Relaxed structures: Fm-3m NaBr(100) on Pmn21 Ag3PS4(100)

5 cells of NaBr(100) on 2 of Ag3PS4(100), with [01-3] along [01-1]; the film is strained by +4.1% and −1.5% in the plane and −0.3% along its normal. The learned potential PET-MAD placed the film on the substrate, for up to three pairs of terminations. DFT then relaxed up to 6 Å on each side of the interface, with the rest of the substrate held and the rest of the film rigid, and the same atoms of each slab alone.

The interface (36 Ag, 35 Br, 35 Na, 12 P and 48 S atoms), relaxed in r2SCAN+rVV10:
166
Lattice="6.4887 6.8547 0 -6.4887 6.8547 0 0 0 56" pbc="T T F"
S -4.183 4.721 6.883
S 2.306 4.721 6.883
Ag -3.85 9.336 7.498
Ag 2.639 9.336 7.498
S -1.231 5.432 8.216
S -1.231 12.287 8.216
P -3.252 5.496 8.506
P 3.236 5.496 8.506
S -4.103 7.39 8.764
S 2.385 7.39 8.764
Ag -0.203 0.552 9.184
Ag -0.203 7.407 9.184
S -3.801 4.559 10.288
S 2.688 4.559 10.288
Ag -2.941 8.976 10.347
Ag 3.548 8.976 10.347
Ag 0.139 4.883 10.457
Ag 0.138 11.738 10.457
S -0.501 2.406 10.771
S -0.501 9.261 10.771
P 0.167 1.339 12.425
Ag -3.265 5.852 12.425
Ag 3.223 5.852 12.425
S -0.699 6.331 12.425
S 5.789 6.331 12.425
S -4.282 8.176 12.425
P 0.167 8.193 12.425
S 2.207 8.176 12.425
S -0.468 2.363 14.1
Ag 0.337 4.81 14.112
S -0.468 9.218 14.1
Ag 0.337 11.664 14.112
S -3.712 4.492 14.528
S 2.776 4.492 14.528
Ag -2.907 8.9 14.517
Ag 3.581 8.9 14.517
Ag -0.021 1.003 16.203
P -3.078 5.516 16.203
S -1.038 5.533 16.203
P 3.411 5.516 16.203
S -3.943 7.378 16.203
S 2.545 7.378 16.203
Ag -0.021 7.857 16.203
S -1.038 12.388 16.203
S -3.712 4.492 17.879
S 2.776 4.492 17.879
Ag -2.907 8.9 17.89
Ag 3.581 8.9 17.89
S -0.468 2.363 18.307
Ag 0.337 4.81 18.295
S -0.468 9.218 18.307
Ag 0.337 11.664 18.295
P 0.167 1.339 19.982
Ag -3.265 5.852 19.982
Ag 3.223 5.852 19.982
S -0.699 6.331 19.982
S 5.789 6.331 19.982
S -4.282 8.176 19.982
P 0.167 8.193 19.982
S 2.207 8.176 19.982
S -0.468 2.363 21.657
Ag 0.337 4.81 21.669
S -0.468 9.218 21.657
Ag 0.337 11.664 21.669
S -3.712 4.492 22.086
S 2.776 4.492 22.086
Ag -2.907 8.9 22.074
Ag 3.581 8.9 22.074
Ag 0.134 0.795 23.575
Ag 0.123 7.685 23.615
S -1.035 5.447 23.776
P -3.074 5.495 23.772
P 3.425 5.496 23.778
S -3.83 7.413 23.849
S 2.658 7.409 23.849
S -1.024 12.273 23.801
S -3.797 4.49 25.441
S 2.755 4.521 25.491
S -0.43 9.151 25.637
S -0.432 2.12 25.714
Ag 0.26 4.574 25.829
Ag -2.995 8.946 25.79
Ag 3.511 8.94 25.795
Ag 0.2 11.669 26.015
Ag -3.251 6.343 27.031
Ag 3.203 6.386 27.125
S -0.701 6.277 27.416
P -0.013 8.244 27.443
P 0.071 1.42 27.604
S 5.716 6.34 27.771
S 1.999 8.412 27.902
S -4.402 8.293 27.977
S -0.834 2.672 28.926
S -1.153 9.107 28.865
Ag 0.483 4.837 29.046
Ag 0.144 11.262 28.974
Br 2.066 5.858 30.951
Na 3.57 8.779 31.004
Na -0.504 7.561 31.268
Br -1.737 4.828 31.419
Br 1.057 10.355 31.413
Na 0.646 2.95 31.51
Na -4.282 6.195 31.551
Br 5.955 7.127 31.614
Br -3.15 8.84 31.631
Na -1.846 11.414 31.563
Na -1.777 4.684 34.338
Na 2.105 6.04 34.324
Br -0.426 7.452 34.302
Br 3.405 8.758 34.26
Na -0.502 0.531 34.435
Br 0.794 3.318 34.398
Na 0.858 10.179 34.385
Br -1.803 11.497 34.434
Br -4.356 6.047 34.456
Na -3.074 8.773 34.451
Br -0.478 0.56 37.321
Na 0.819 3.301 37.321
Br -1.776 4.672 37.321
Na -4.372 6.043 37.321
Br 2.117 6.043 37.321
Na -0.478 7.414 37.321
Br -3.074 8.785 37.321
Na 3.415 8.785 37.321
Br 0.819 10.156 37.321
Na -1.776 11.527 37.321
Na -0.478 0.56 40.258
Br 0.819 3.301 40.258
Na -1.776 4.672 40.258
Br -4.372 6.043 40.258
Na 2.117 6.043 40.258
Br -0.478 7.414 40.258
Na -3.074 8.785 40.258
Br 3.415 8.785 40.258
Na 0.819 10.156 40.258
Br -1.776 11.527 40.258
Br -0.478 0.56 43.195
Na 0.819 3.301 43.195
Br -1.776 4.672 43.195
Na -4.372 6.043 43.195
Br 2.117 6.043 43.195
Na -0.478 7.414 43.195
Br -3.074 8.785 43.195
Na 3.415 8.785 43.195
Br 0.819 10.156 43.195
Na -1.776 11.527 43.195
Br 0.818 3.302 46.116
Br -4.373 6.044 46.116
Br -0.48 7.415 46.116
Br 3.413 8.786 46.116
Br -1.777 11.528 46.116
Na -0.488 0.566 46.153
Na -1.786 4.678 46.153
Na 2.107 6.049 46.153
Na -3.084 8.791 46.153
Na 0.809 10.162 46.153
Na 0.816 3.303 49.002
Na -4.375 6.045 49.002
Na -0.482 7.416 49.002
Na 3.412 8.787 49.002
Na -1.78 11.529 49.002
Br -0.481 0.559 49.128
Br -1.779 4.672 49.128
Br 2.115 6.043 49.128
Br -3.076 8.785 49.128
Br 0.817 10.156 49.128

The strained slab of Fm-3m NaBr(100) alone (35 Br and 35 Na atoms), relaxed in r2SCAN+rVV10:
70
Lattice="6.4887 6.8547 0 -6.4887 6.8547 0 0 0 32" pbc="T T F"
Br -0.476 0.567 7.129
Br -1.776 4.673 7.137
Br 2.118 6.04 7.136
Br -3.071 8.786 7.13
Br 0.821 10.155 7.132
Na 0.821 3.296 7.262
Na -4.369 6.048 7.26
Na -0.476 7.416 7.261
Na 3.42 8.788 7.261
Na -1.775 11.524 7.257
Na -0.478 0.564 10.099
Br 0.818 3.302 10.143
Na -1.777 4.676 10.102
Br -4.375 6.048 10.138
Na 2.116 6.043 10.101
Br -0.482 7.417 10.142
Na -3.073 8.79 10.099
Br 3.412 8.787 10.142
Na 0.817 10.161 10.099
Br -1.777 11.532 10.139
Br -0.481 0.568 13.064
Na 0.816 3.31 13.064
Br -1.779 4.681 13.064
Na -4.375 6.052 13.064
Br 2.114 6.052 13.064
Na -0.481 7.423 13.064
Br -3.077 8.794 13.064
Na 3.412 8.794 13.064
Br 0.816 10.165 13.064
Na -1.779 11.536 13.064
Na -0.481 0.568 16.001
Br 0.816 3.31 16.001
Na -1.779 4.681 16.001
Br -4.375 6.052 16.001
Na 2.114 6.052 16.001
Br -0.481 7.423 16.001
Na -3.077 8.794 16.001
Br 3.412 8.794 16.001
Na 0.816 10.165 16.001
Br -1.779 11.536 16.001
Br -0.481 0.568 18.938
Na 0.816 3.31 18.938
Br -1.779 4.681 18.938
Na -4.375 6.052 18.938
Br 2.114 6.052 18.938
Na -0.481 7.423 18.938
Br -3.077 8.794 18.938
Na 3.412 8.794 18.938
Br 0.816 10.165 18.938
Na -1.779 11.536 18.938
Na -0.491 0.574 21.896
Br 0.815 3.311 21.859
Na -1.789 4.687 21.896
Br -4.376 6.053 21.859
Na 2.104 6.058 21.896
Br -0.483 7.424 21.859
Na -3.087 8.8 21.896
Br 3.41 8.795 21.859
Na 0.806 10.171 21.896
Br -1.781 11.537 21.859
Na 0.813 3.312 24.745
Na -4.378 6.054 24.745
Na -0.485 7.425 24.745
Na 3.408 8.796 24.745
Na -1.783 11.537 24.745
Br -0.484 0.568 24.871
Br -1.782 4.681 24.871
Br 2.112 6.052 24.871
Br -3.079 8.794 24.871
Br 0.814 10.165 24.871
